Relaxed structures: P-3m1 MgI2(0001) on P21 Te2O5(10-1)

8 cells of MgI2(0001) on 3 of Te2O5(10-1), with [11-20] along [101]; the film is strained by +0.0% and −2.5% in the plane and +0.9% along its normal. The learned potential PET-MAD placed the film on the substrate, for up to three pairs of terminations. DFT then relaxed up to 6 Å on each side of the interface, with the rest of the substrate held and the rest of the film rigid, and the same atoms of each slab alone.

The interface (48 I, 24 Mg, 120 O and 48 Te atoms), relaxed in r2SCAN+rVV10:
240
Lattice="0 8.3112 0 -14.0423 0 0 0 0 53.76" pbc="T T F"
O -10.282 1.357 7.171
O -5.601 1.357 7.171
O -0.921 1.357 7.171
O -10.734 6.88 7.683
O -6.053 6.88 7.683
O -1.373 6.88 7.683
Te -9.463 5.398 8.28
Te -4.783 5.398 8.28
Te -0.102 5.398 8.28
Te -9.876 0.156 8.425
Te -5.196 0.156 8.425
Te -0.515 0.156 8.425
O -13.217 7.078 8.726
O -8.536 7.078 8.726
O -3.855 7.078 8.726
O -12.45 4.603 8.929
O -7.769 4.603 8.929
O -3.088 4.603 8.929
O -13.224 1.357 9.252
O -8.544 1.357 9.252
O -3.863 1.357 9.252
O -10.889 0.047 10.031
O -6.208 0.047 10.031
O -1.527 0.047 10.031
O -10.103 5.278 10.128
O -5.422 5.278 10.128
O -0.742 5.278 10.128
O -11.181 2.749 10.223
O -6.5 2.749 10.223
O -1.819 2.749 10.223
Te -11.768 4.508 10.784
Te -7.087 4.508 10.784
Te -2.406 4.508 10.784
Te -12.19 1.221 10.864
Te -7.51 1.221 10.864
Te -2.829 1.221 10.864
O -13.06 8.001 11.507
O -8.379 8.001 11.507
O -3.698 8.001 11.507
O -13.3 2.595 11.724
O -8.619 2.595 11.724
O -3.938 2.595 11.724
O -10.991 1.174 12.416
O -6.311 1.174 12.416
O -1.63 1.174 12.416
O -10.682 4.062 12.568
O -6.001 4.062 12.568
O -1.32 4.062 12.568
Te -9.866 2.538 13.288
Te -5.185 2.538 13.288
Te -0.505 2.538 13.288
Te -14.033 7.54 13.258
Te -9.352 7.54 13.258
Te -4.672 7.54 13.258
O -13.604 0.985 13.885
O -8.923 0.985 13.885
O -4.242 0.985 13.885
O -12.39 6.898 13.88
O -7.709 6.898 13.88
O -3.029 6.898 13.88
O -13.332 3.644 14.255
O -8.651 3.644 14.255
O -3.97 3.644 14.255
O -10.992 2.309 14.833
O -6.311 2.309 14.833
O -1.63 2.309 14.833
O -11.264 4.969 15.203
O -6.583 4.969 15.203
O -1.902 4.969 15.203
O -10.05 7.367 15.208
O -5.369 7.367 15.208
O -0.688 7.367 15.208
Te -12.207 3.416 15.8
Te -7.526 3.416 15.8
Te -2.845 3.416 15.8
Te -11.693 6.725 15.83
Te -7.012 6.725 15.83
Te -2.331 6.725 15.83
O -13.058 1.897 16.451
O -8.377 1.897 16.451
O -3.696 1.897 16.451
O -13.318 4.744 16.699
O -8.637 4.744 16.699
O -3.957 4.744 16.699
O -10.978 3.344 17.318
O -6.297 3.344 17.318
O -1.616 3.344 17.318
O -10.717 6.191 17.566
O -6.036 6.191 17.566
O -1.356 6.191 17.566
Te -14.033 1.363 18.187
Te -9.352 1.363 18.187
Te -4.672 1.363 18.187
Te -9.866 4.672 18.216
Te -5.185 4.672 18.216
Te -0.505 4.672 18.216
O -12.39 0.721 18.808
O -7.709 0.721 18.808
O -3.029 0.721 18.808
O -13.604 3.119 18.814
O -8.923 3.119 18.814
O -4.242 3.119 18.814
O -13.332 5.778 19.184
O -8.651 5.778 19.184
O -3.97 5.778 19.184
O -10.992 4.443 19.762
O -6.311 4.443 19.762
O -1.63 4.443 19.762
O -10.05 1.189 20.137
O -5.369 1.189 20.137
O -0.688 1.189 20.137
O -11.264 7.102 20.131
O -6.583 7.102 20.131
O -1.902 7.102 20.131
Te -12.207 5.549 20.729
Te -7.526 5.549 20.729
Te -2.845 5.549 20.729
Te -11.693 0.547 20.758
Te -7.012 0.547 20.758
Te -2.331 0.547 20.758
O -13.024 4.045 21.452
O -8.337 4.048 21.46
O -3.66 4.052 21.469
O -13.332 6.902 21.589
O -8.652 6.898 21.597
O -3.968 6.905 21.601
O -10.969 5.512 22.294
O -6.282 5.52 22.296
O -1.602 5.512 22.286
O -10.717 0.069 22.5
O -6.032 0.085 22.506
O -1.359 0.071 22.495
Te -9.847 6.862 23.14
Te -5.165 6.873 23.142
Te -0.484 6.863 23.129
Te -0.063 3.579 23.247
Te -9.406 3.575 23.263
Te -4.72 3.59 23.286
O -13.544 5.34 23.79
O -8.867 5.343 23.811
O -4.179 5.361 23.816
O -12.446 2.817 23.88
O -7.721 2.889 23.92
O -3.05 2.878 23.948
O -13.236 8.053 23.935
O -8.552 8.04 23.955
O -3.876 8.05 23.978
O -10.888 6.747 24.742
O -6.214 6.773 24.744
O -1.528 6.752 24.725
O -10.114 3.468 25.091
O -5.409 3.507 25.123
O -0.705 3.468 25.108
O -10.905 0.998 25.267
O -6.173 1.047 25.335
O -1.495 1.022 25.279
Te -12.244 7.92 25.541
Te -7.527 7.987 25.549
Te -2.831 7.954 25.559
Te -11.819 2.668 25.725
Te -7.108 2.72 25.764
Te -2.399 2.688 25.781
O -8.439 1.246 26.189
O -13.089 1.153 26.317
O -3.7 1.197 26.291
O -12.773 6.647 26.661
O -3.203 6.759 26.82
O -7.913 6.846 26.857
I -4.999 3.302 29.348
I -1.438 1.228 29.367
I -1.42 5.389 29.377
I -5.038 7.472 29.41
I -11.955 3.316 29.526
I -8.503 5.355 29.53
I -8.501 1.233 29.558
I -11.921 7.5 29.588
Mg -3.827 1.214 31.036
Mg -3.8 5.407 31.018
Mg -0.316 3.332 31.108
Mg -0.28 7.45 31.117
Mg -7.327 3.309 31.187
Mg -7.306 7.452 31.173
Mg -10.818 1.224 31.287
Mg -10.796 5.404 31.252
I -2.673 3.308 32.729
I -2.647 7.467 32.744
I -13.232 1.25 32.845
I -6.113 1.242 32.826
I -13.199 5.385 32.848
I -6.102 5.375 32.813
I -9.66 3.309 32.929
I -9.62 7.459 32.941
I -8.523 1.229 36.4
I -1.502 1.229 36.4
I -12.034 3.307 36.4
I -5.012 3.307 36.4
I -8.523 5.385 36.4
I -1.502 5.385 36.4
I -12.034 7.462 36.4
I -5.012 7.462 36.4
Mg -10.863 1.229 38.08
Mg -3.842 1.229 38.08
Mg -7.353 3.307 38.08
Mg -0.332 3.307 38.08
Mg -10.863 5.385 38.08
Mg -3.842 5.385 38.08
Mg -7.353 7.462 38.08
Mg -0.332 7.462 38.08
I -13.204 1.229 39.76
I -6.183 1.229 39.76
I -9.693 3.307 39.76
I -2.672 3.307 39.76
I -13.204 5.385 39.76
I -6.183 5.385 39.76
I -9.693 7.462 39.76
I -2.672 7.462 39.76
I -8.541 1.223 43.282
I -1.52 1.223 43.282
I -12.052 3.301 43.282
I -5.031 3.301 43.282
I -8.541 5.379 43.282
I -1.52 5.379 43.282
I -12.052 7.457 43.282
I -5.031 7.457 43.282
Mg -10.886 1.222 44.958
Mg -3.864 1.222 44.958
Mg -7.375 3.3 44.958
Mg -0.354 3.3 44.958
Mg -10.886 5.378 44.958
Mg -3.864 5.378 44.958
Mg -7.375 7.456 44.958
Mg -0.354 7.456 44.958
I -13.228 1.223 46.63
I -6.207 1.223 46.63
I -9.717 3.3 46.63
I -2.696 3.3 46.63
I -13.228 5.378 46.63
I -6.207 5.378 46.63
I -9.717 7.456 46.63
I -2.696 7.456 46.63

The strained slab of P-3m1 MgI2(0001) alone (48 I and 24 Mg atoms), relaxed in r2SCAN+rVV10:
72
Lattice="0 8.3112 0 -14.0423 0 0 0 0 30.24" pbc="T T F"
I -8.484 1.223 6.57
I -1.459 1.222 6.567
I -11.992 3.302 6.57
I -4.974 3.302 6.568
I -8.483 5.378 6.569
I -1.462 5.38 6.569
I -11.993 7.457 6.569
I -4.972 7.456 6.569
Mg -10.826 1.224 8.244
Mg -3.804 1.225 8.241
Mg -7.316 3.302 8.243
Mg -0.295 3.302 8.242
Mg -10.825 5.381 8.244
Mg -3.805 5.38 8.243
Mg -7.316 7.457 8.242
Mg -0.293 7.458 8.244
I -13.172 1.225 9.922
I -6.148 1.223 9.92
I -9.662 3.301 9.922
I -2.639 3.301 9.921
I -13.171 5.377 9.922
I -6.151 5.378 9.921
I -9.659 7.457 9.922
I -2.64 7.457 9.921
I -8.515 1.225 13.442
I -1.494 1.225 13.442
I -12.026 3.303 13.442
I -5.005 3.303 13.442
I -8.515 5.381 13.442
I -1.494 5.381 13.442
I -12.026 7.458 13.442
I -5.005 7.458 13.442
Mg -10.856 1.225 15.122
Mg -3.834 1.225 15.122
Mg -7.345 3.303 15.122
Mg -0.324 3.303 15.122
Mg -10.856 5.381 15.122
Mg -3.834 5.381 15.122
Mg -7.345 7.458 15.122
Mg -0.324 7.458 15.122
I -13.196 1.225 16.802
I -6.175 1.225 16.802
I -9.685 3.303 16.802
I -2.664 3.303 16.802
I -13.196 5.381 16.802
I -6.175 5.381 16.802
I -9.685 7.458 16.802
I -2.664 7.458 16.802
I -8.534 1.22 20.325
I -1.512 1.22 20.325
I -12.044 3.297 20.325
I -5.023 3.297 20.325
I -8.534 5.375 20.325
I -1.512 5.375 20.325
I -12.044 7.453 20.325
I -5.023 7.453 20.325
Mg -10.878 1.218 22.001
Mg -3.857 1.218 22.001
Mg -7.367 3.296 22.001
Mg -0.346 3.296 22.001
Mg -10.878 5.374 22.001
Mg -3.857 5.374 22.001
Mg -7.367 7.452 22.001
Mg -0.346 7.452 22.001
I -13.22 1.219 23.673
I -6.199 1.219 23.673
I -9.71 3.297 23.673
I -2.688 3.297 23.673
I -13.22 5.374 23.673
I -6.199 5.374 23.673
I -9.71 7.452 23.673
I -2.688 7.452 23.673
